Relaxed surfaces of FeSc3C4 (Immm)

Miller indices refer to the conventional cell with roughly a = 3.4 Å, b = 4.4 Å, c = 12.1 Å. A slab's termination, or an adsorbate's site, needn't be the most stable one. Unless it was free, the lattice is the bulk crystal's, which may come from another functional.

A (001) slab (16 C, 4 Fe and 12 Sc atoms), relaxed in RPBE:
32
Lattice="3.4236 0 0 0 8.7589 0 0 0 25.575" pbc="T T F"
Sc 1.712 4.378 7.558
Sc 1.712 8.757 7.558
C 0 1.481 8.203
C 0 2.895 8.204
C 0 5.861 8.203
C 0 7.274 8.204
Fe 0 4.378 9.736
Fe 0 8.758 9.736
Sc 1.712 2.189 9.762
Sc 1.712 6.568 9.762
C 0 1.463 11.255
C 0 2.915 11.255
C 0 5.842 11.255
C 0 7.294 11.255
Sc 1.712 0 12.039
Sc 1.712 4.379 12.039
Sc 0 2.192 13.536
Sc 0 6.571 13.536
C 1.712 0.729 14.32
C 1.712 3.656 14.32
C 1.712 5.108 14.32
C 1.712 8.035 14.32
Sc 0 0.003 15.813
Fe 1.712 2.192 15.839
Sc 0 4.382 15.813
Fe 1.712 6.572 15.839
C 1.712 0.71 17.372
C 1.712 3.676 17.371
C 1.712 5.09 17.372
C 1.712 8.056 17.371
Sc 0 2.193 18.017
Sc 0 6.573 18.017

A (001) slab with H added as an adsorbate (32 C, 8 Fe, 1 H and 24 Sc atoms, net moment 0.1 μB), relaxed in RPBE with the first 32 atoms held:
65
Lattice="6.8472 0 0 0 8.7589 0 0 0 25.575" pbc="T T F"
Sc 1.712 4.378 6.308
Sc 5.135 4.378 6.308
Sc 1.712 8.757 6.308
Sc 5.135 8.757 6.308
C 0 1.481 6.953
C 3.424 1.481 6.953
C 0 2.895 6.954
C 3.424 2.895 6.954
C 0 5.861 6.953
C 3.424 5.861 6.953
C 0 7.274 6.954
C 3.424 7.274 6.954
Sc 1.712 2.189 8.512
Sc 5.135 2.189 8.512
Fe 0 4.378 8.486
Fe 3.424 4.378 8.486
Sc 1.712 6.568 8.512
Sc 5.135 6.568 8.512
Fe 0 8.758 8.486
Fe 3.424 8.758 8.486
C 0 1.463 10.005
C 3.424 1.463 10.005
C 0 2.915 10.005
C 3.424 2.915 10.005
C 0 5.842 10.005
C 3.424 5.842 10.005
C 0 7.294 10.005
C 3.424 7.294 10.005
Sc 1.712 0 10.789
Sc 5.135 0 10.789
Sc 1.712 4.379 10.789
Sc 5.135 4.379 10.789
Sc 3.427 2.19 12.281
Sc 6.844 2.19 12.281
Sc 0 6.569 12.286
Sc 3.424 6.569 12.286
C 1.712 0.725 13.082
C 5.135 0.733 13.061
C 5.135 3.649 13.06
C 1.712 3.656 13.081
C 1.712 5.107 13.071
C 5.135 5.112 13.057
C 1.712 8.033 13.072
C 5.135 8.029 13.057
Sc 3.463 4.388 14.548
Sc 6.808 4.388 14.548
Sc 3.463 8.753 14.549
Sc 6.808 8.753 14.549
Fe 1.712 2.191 14.563
Fe 5.135 2.191 14.578
Fe 5.135 6.571 14.605
Fe 1.712 6.571 14.655
C 1.712 5.084 15.941
C 1.712 8.058 15.943
C 1.712 0.681 16.077
C 5.135 0.697 16.143
C 1.712 3.702 16.077
C 5.135 3.685 16.142
C 5.135 5.108 16.147
C 5.135 8.033 16.147
Sc 3.443 2.192 16.735
Sc 6.828 2.192 16.735
Sc 0.027 6.571 16.881
Sc 3.397 6.571 16.881
H 1.712 6.569 18.179
